Crystal record: Pb2CuS3 (P-6)

This crystal was built from Ba2CuSe3 (P-6; itself a randomly generated crystal) by replacing Se by S, then replacing Ba by Pb.

We optimised the atoms and lattice with plane-wave PBE in VASP, keeping the symmetry. For comparison we relaxed it with the machine-learned potential PET-OMat-S.

Computing times, on virtual CPUs of a shared server
Method | k-points | One run
PBE (VASP) | 6×6×7 | 2.2 min on 1 CPU
r2SCAN (VASP) | 6×6×7 | 13 min on 1 CPU
PET-OMat-S | n/a | under 1 s on 1 CPU
One run is the wall time to compute the 6-atom cell from scratch, at fixed geometry with those k-points, plus any analysis of its bands, orbitals and charges, which differs between methods.

A machine-learned potential finds that this structure, once disturbed, distorts and gains at least 84 meV per atom. The density of states is a broadened average over interpolated bands, and can be 20% or more from the value at the Fermi level itself. The formation energy's elemental references include the S8 molecule.

The crystal is hexagonal (P-6). Its primitive cell in fractional coordinates:
a, b, c = 7.002, 7.002, 4.183 Å; α, β, γ = 90°, 90°, 120°
Cu 0 0 0.5
S 0.053 0.3397 0.5
S 0.6603 0.7133 0.5
S 0.2867 0.947 0.5
Pb 0.6667 0.3333 0.5
Pb 0.3333 0.6667 0

Method | Formation energy (eV/atom) | Volume per atom (Å³) | Bulk modulus (GPa) | Density of states at E_F (states/eV per atom)
PBE | −0.163 | 29.60 | n/a | 0.77
PET-OMat-S | −0.185 | 29.14 | 34 | n/a

It has no band gap in PBE, and the states at the Fermi level are mainly S p and Cu d.

At 0 K, PET-OMat-S finds it unstable, with imaginary vibration at the zone centre (down to 77i cm⁻¹).